Relaxed surfaces of Y4GaS3 (Pm-3m)

Miller indices refer to the conventional cell with roughly a = 5.6 Å. A slab's termination, or an adsorbate's site, needn't be the most stable one. Unless it was free, the lattice is the bulk crystal's, which may come from another functional.

A (100) slab (3 Ga, 9 S and 12 Y atoms), relaxed in r2SCAN with the first 8 atoms held:
24
Lattice="5.6277 0 0 0 5.6277 0 0 0 29.3693" pbc="T T F"
Ga 0 0 13.278
Y 2.814 0 13.278
Y 0 2.814 13.278
S 2.814 2.814 13.278
Y 0 0 16.092
S 2.814 0 16.092
S 0 2.814 16.092
Y 2.814 2.814 16.092
Ga 0 0 7.51
S 2.814 2.814 7.679
Y 2.814 0 7.753
Y 0 2.814 7.753
Y 0 0 10.431
S 2.814 0 10.479
S 0 2.814 10.479
Y 2.814 2.814 10.471
S 2.814 2.814 18.818
Ga 0 0 18.928
Y 2.814 0 18.918
Y 0 2.814 18.918
Y 2.814 2.814 21.479
Y 0 0 21.639
S 2.814 0 21.867
S 0 2.814 21.867
